Relaxed structures from a DFT study of a free-standing (011) film of 4 cation layers cut from polar orthorhombic (Pca21) ZrO2; polar axis c, with 3 H2O taken up on each face and 1 × (H⁺ taken off on the positive face and H⁺ added on the negative face) per 38 Å² cell

They can include metastable forms, forms that only their symmetry keeps from distorting, and reference structures, such as a clean host or a free molecule. Many lattices were held, and may come from another functional. Learned potentials proposed many of the starting structures, and made any amorphous part.

A film (12 H, 22 O and 8 Zr atoms), relaxed in r2SCAN+rVV10:
42
Lattice="5.2732 0 0 0 7.1749 0 0 0 24.5" pbc="T T F"
H 5.217 3.442 7.02
H 4.441 5.53 7.677
H 1.34 5.816 7.68
O 0.047 4.05 7.756
O 4.184 6.45 7.94
H 3.168 6.581 7.958
O 1.64 6.649 8.076
H 2.946 4.44 8.911
O 4.132 1.666 9.344
Zr 0.23 0.106 9.48
O 1.415 1.852 9.509
Zr 0.082 3.355 9.724
O 3.288 4.279 9.797
O 0.691 5.243 10.203
Zr 2.857 1.714 11.027
O 3.946 6.931 11.027
O 1.334 0.158 11.394
Zr 2.39 5.41 11.384
O 4.54 2.811 11.608
O 1.816 3.363 11.854
O 3.883 5.206 12.947
Zr 5.051 7.086 12.899
O 3.295 1.01 13.157
O 1.233 5.465 13.244
Zr 0.144 3.553 13.292
O 0.66 1.524 13.785
O 3.912 3.322 14.67
Zr 2.487 1.757 14.83
Zr 2.801 5.121 14.751
O 4.532 6.474 15.037
O 1.44 3.589 15.052
H 0.9 6.741 15.438
O 1.866 6.904 15.515
H 4.342 7.159 15.714
H 0.412 3.476 16.484
O 3.537 1.413 16.609
O 3.186 4.881 16.982
H 3.133 0.768 17.199
H 4.68 2.545 17.187
H 4.014 4.305 17.181
O 5.22 3.363 17.341
H 2.455 4.495 17.48

A film (12 H, 22 O and 8 Zr atoms), relaxed in r2SCAN+rVV10:
42
Lattice="5.2732 0 0 0 7.1749 0 0 0 24.6" pbc="T T F"
H 4.999 3.369 6.989
H 4.757 5.438 7.722
O 5.213 3.906 7.753
O 4.469 6.37 7.972
H 3.472 6.397 8.086
H 2.353 0.572 8.411
O 1.983 6.861 8.55
H 2.825 4.529 9.036
O 4.085 1.621 9.45
Zr 0.251 0.106 9.662
O 1.368 1.933 9.719
Zr 5.258 3.384 9.736
O 3.252 4.326 9.876
O 0.701 5.214 10.292
Zr 2.854 1.729 11.201
O 3.978 6.937 11.19
O 1.348 0.147 11.548
Zr 2.401 5.41 11.515
O 4.569 2.841 11.683
O 1.903 3.382 12.088
O 3.883 5.221 13.084
Zr 5.06 7.09 13.057
O 3.309 1.038 13.291
Zr 0.148 3.561 13.403
O 1.225 5.474 13.376
O 0.664 1.543 13.912
O 3.922 3.338 14.803
Zr 2.799 5.127 14.884
Zr 2.49 1.785 14.964
O 1.438 3.604 15.191
O 4.53 6.486 15.18
H 0.905 6.759 15.581
O 1.872 6.922 15.638
H 4.335 7.171 15.856
H 0.407 3.494 16.618
O 3.53 1.435 16.745
O 3.178 4.891 17.119
H 3.123 0.79 17.333
H 4.68 2.565 17.327
H 4.01 4.321 17.319
O 5.22 3.383 17.478
H 2.448 4.494 17.611

A film (12 H, 22 O and 8 Zr atoms), relaxed in r2SCAN+rVV10:
42
Lattice="5.2732 0 0 0 7.1749 0 0 0 24.2" pbc="T T F"
H 0.016 3.451 6.994
H 4.454 5.537 7.612
H 1.35 5.805 7.648
O 0.091 4.072 7.724
O 4.187 6.461 7.854
H 3.169 6.584 7.876
O 1.647 6.658 8.006
H 2.967 4.365 8.833
O 4.136 1.702 9.262
Zr 0.222 0.137 9.382
O 1.427 1.872 9.401
Zr 0.103 3.371 9.697
O 3.305 4.289 9.731
O 0.678 5.284 10.124
Zr 2.845 1.731 10.937
O 3.928 6.968 10.941
O 1.32 0.204 11.298
Zr 2.379 5.46 11.273
O 4.535 2.758 11.563
O 1.769 3.39 11.713
O 3.914 5.194 12.812
Zr 5.043 7.128 12.816
O 1.264 5.516 13.13
O 3.273 0.978 13.157
Zr 0.161 3.573 13.213
O 0.675 1.528 13.731
O 3.929 3.329 14.596
Zr 2.833 5.134 14.591
Zr 2.453 1.796 14.831
O 1.471 3.648 14.875
O 4.619 6.416 14.946
H 1.003 6.677 15.415
O 1.97 6.837 15.535
H 4.401 7.153 15.554
O 3.832 1.455 16.467
H 0.106 1.83 16.64
O 1.098 1.874 16.828
H 3.751 3.744 16.775
O 3.192 4.531 16.911
H 3.526 0.884 17.178
H 1.281 1.005 17.206
H 2.347 4.149 17.192
